Relaxed structures: I41/amd Sn(110) on P63/mmc Mg(10-11)

10 cells of Sn(110) on 7 of Mg(10-11), with [1-1-7] along [10-1-2]; the film is strained by +0.1% and −1.3% in the plane and +0.6% along its normal. The learned potential PET-MAD placed the film on the substrate, for up to three pairs of terminations. DFT then relaxed up to 6 Å on each side of the interface, with the rest of the substrate held and the rest of the film rigid, and the same atoms of each slab alone.

The interface (Mg70Sn60), relaxed in r2SCAN+rVV10:
130
Lattice="0 11.8023 0 -10.9962 -5.9012 0 0 0 35.84" pbc="T T F"
Mg -10.992 -4.403 6.711
Mg -9.421 1.499 6.711
Mg -6.28 1.499 6.711
Mg -3.138 1.499 6.711
Mg -7.851 7.4 6.711
Mg -4.709 7.4 6.711
Mg -1.567 7.4 6.711
Mg -10.992 -1.214 7.056
Mg -7.851 -1.214 7.056
Mg -4.709 -1.214 7.056
Mg -9.422 4.687 7.056
Mg -6.28 4.687 7.056
Mg -3.138 4.687 7.056
Mg -1.567 10.588 7.056
Mg -9.421 -3.069 9.094
Mg -6.28 -3.069 9.094
Mg -10.992 2.832 9.094
Mg -7.851 2.832 9.094
Mg -4.709 2.832 9.094
Mg -1.567 2.832 9.094
Mg -3.138 8.733 9.094
Mg -9.424 0.087 9.514
Mg -6.282 0.087 9.514
Mg -3.141 0.087 9.514
Mg 0.001 0.087 9.514
Mg -7.853 5.988 9.514
Mg -4.711 5.988 9.514
Mg -1.57 5.988 9.514
Mg -7.854 -1.766 11.521
Mg -4.713 -1.766 11.521
Mg -9.425 4.136 11.521
Mg -6.284 4.136 11.521
Mg -3.142 4.136 11.521
Mg 0 4.136 11.521
Mg -1.571 10.037 11.521
Mg -9.425 -4.507 11.924
Mg -7.854 1.394 11.924
Mg -4.713 1.394 11.924
Mg -1.571 1.394 11.924
Mg -6.284 7.295 11.924
Mg -3.142 7.295 11.924
Mg 0 7.295 11.924
Mg -3.147 -0.42 13.905
Mg -4.71 5.45 13.942
Mg -1.58 5.489 13.929
Mg -6.258 -0.452 14.015
Mg -9.397 -0.411 14.022
Mg -10.991 5.49 13.996
Mg -7.827 5.469 14.028
Mg -10.942 -3.132 14.323
Mg -6.277 2.668 14.337
Mg -3.121 2.695 14.286
Mg -4.707 8.555 14.301
Mg -1.527 8.639 14.292
Mg -7.823 -3.181 14.355
Mg -9.389 2.763 14.352
Mg -1.564 1 16.332
Mg 0 6.908 16.318
Mg -9.409 -4.917 16.385
Mg -3.133 6.791 16.413
Mg -4.67 0.801 16.517
Mg -7.823 0.92 16.461
Mg -6.253 6.709 16.495
Mg -3.086 9.93 16.496
Mg -4.621 3.934 16.57
Mg -1.544 4.138 16.611
Mg -6.144 -2.024 16.736
Mg -7.811 3.963 16.843
Mg -0.046 10.117 16.833
Mg -9.401 -1.772 16.882
Sn -7.87 -3.539 18.726
Sn -9.896 2.362 18.781
Sn -5.853 2.459 18.786
Sn -2.387 -0.392 18.878
Sn -0.252 5.517 18.92
Sn -4.633 5.552 18.934
Sn -3.617 8.426 18.911
Sn -6.924 -0.389 18.999
Sn -1.308 2.469 18.96
Sn -9.138 5.51 18.992
Sn -9.432 -1.843 20.769
Sn -4.033 1.184 20.841
Sn -0.628 9.923 20.777
Sn -5.092 -1.766 20.921
Sn -7.266 4.12 20.854
Sn -2.902 4.103 20.897
Sn -6.23 7.108 20.945
Sn -1.841 7.078 20.888
Sn -10.635 -4.695 21.012
Sn -8.418 1.216 21.06
Sn -0.675 4.069 22.945
Sn -2.862 9.99 22.94
Sn -7.306 -1.834 22.971
Sn -10.665 1.075 22.98
Sn -6.163 1.124 23.012
Sn -1.864 1.071 22.972
Sn -9.496 4.06 22.962
Sn -5.094 4.088 22.963
Sn -8.406 7.007 23.006
Sn -4.006 7.005 22.987
Sn -10.111 -3.386 25.026
Sn -9.011 -0.436 25.026
Sn -4.613 -0.436 25.026
Sn -7.911 2.515 25.026
Sn -3.513 2.515 25.026
Sn -6.812 5.466 25.026
Sn -2.413 5.466 25.026
Sn -5.712 8.416 25.026
Sn -1.314 8.416 25.026
Sn -0.214 11.367 25.026
Sn -7.916 -3.401 27.166
Sn -6.817 -0.45 27.166
Sn -2.418 -0.45 27.166
Sn -10.116 2.5 27.166
Sn -5.717 2.5 27.166
Sn -1.319 2.5 27.166
Sn -9.016 5.451 27.166
Sn -4.617 5.451 27.166
Sn -0.219 5.451 27.166
Sn -3.518 8.402 27.166
Sn -10.645 -4.856 29.155
Sn -9.546 -1.905 29.155
Sn -5.147 -1.905 29.155
Sn -8.446 1.045 29.155
Sn -4.048 1.045 29.155
Sn -7.346 3.996 29.155
Sn -2.948 3.996 29.155
Sn -6.247 6.947 29.155
Sn -1.848 6.947 29.155
Sn -0.749 9.897 29.155

The strained slab of I41/amd Sn(110) alone (Sn60), relaxed in r2SCAN+rVV10:
60
Lattice="0 11.8023 0 -10.9962 -5.9012 0 0 0 24" pbc="T T F"
Sn -7.061 -2.616 6.827
Sn -10.363 0.336 6.827
Sn -5.965 0.335 6.827
Sn -1.565 0.335 6.827
Sn -9.263 3.286 6.828
Sn -4.866 3.285 6.827
Sn -0.466 3.286 6.827
Sn -8.162 6.235 6.828
Sn -3.764 6.235 6.825
Sn -2.665 9.187 6.827
Sn -10.234 -4.665 8.783
Sn -9.133 -1.714 8.782
Sn -4.735 -1.713 8.784
Sn -8.035 1.237 8.783
Sn -3.636 1.237 8.783
Sn -6.935 4.187 8.784
Sn -2.537 4.187 8.782
Sn -5.832 7.137 8.783
Sn -1.437 7.137 8.784
Sn -0.337 10.088 8.784
Sn -7.898 -4.231 10.947
Sn -6.798 -1.28 10.948
Sn -2.399 -1.281 10.949
Sn -10.097 1.67 10.948
Sn -5.698 1.67 10.948
Sn -1.3 1.67 10.948
Sn -8.998 4.621 10.949
Sn -4.599 4.62 10.948
Sn -0.2 4.621 10.947
Sn -3.502 7.571 10.947
Sn -9.818 -3.114 13.017
Sn -8.719 -0.163 13.017
Sn -4.32 -0.163 13.017
Sn -7.619 2.787 13.017
Sn -3.22 2.787 13.017
Sn -10.918 5.738 13.017
Sn -6.519 5.738 13.017
Sn -2.121 5.738 13.017
Sn -5.42 8.688 13.017
Sn -1.021 8.688 13.017
Sn -7.624 -3.129 15.157
Sn -10.923 -0.178 15.157
Sn -6.524 -0.178 15.157
Sn -2.126 -0.178 15.157
Sn -9.823 2.773 15.157
Sn -5.425 2.772 15.157
Sn -1.026 2.772 15.157
Sn -8.723 5.723 15.157
Sn -4.325 5.723 15.157
Sn -3.225 8.674 15.157
Sn -10.353 -4.584 17.147
Sn -9.253 -1.633 17.147
Sn -4.855 -1.633 17.147
Sn -8.154 1.318 17.147
Sn -3.755 1.318 17.147
Sn -7.054 4.268 17.147
Sn -2.655 4.268 17.147
Sn -5.954 7.219 17.147
Sn -1.556 7.219 17.147
Sn -0.456 10.169 17.147
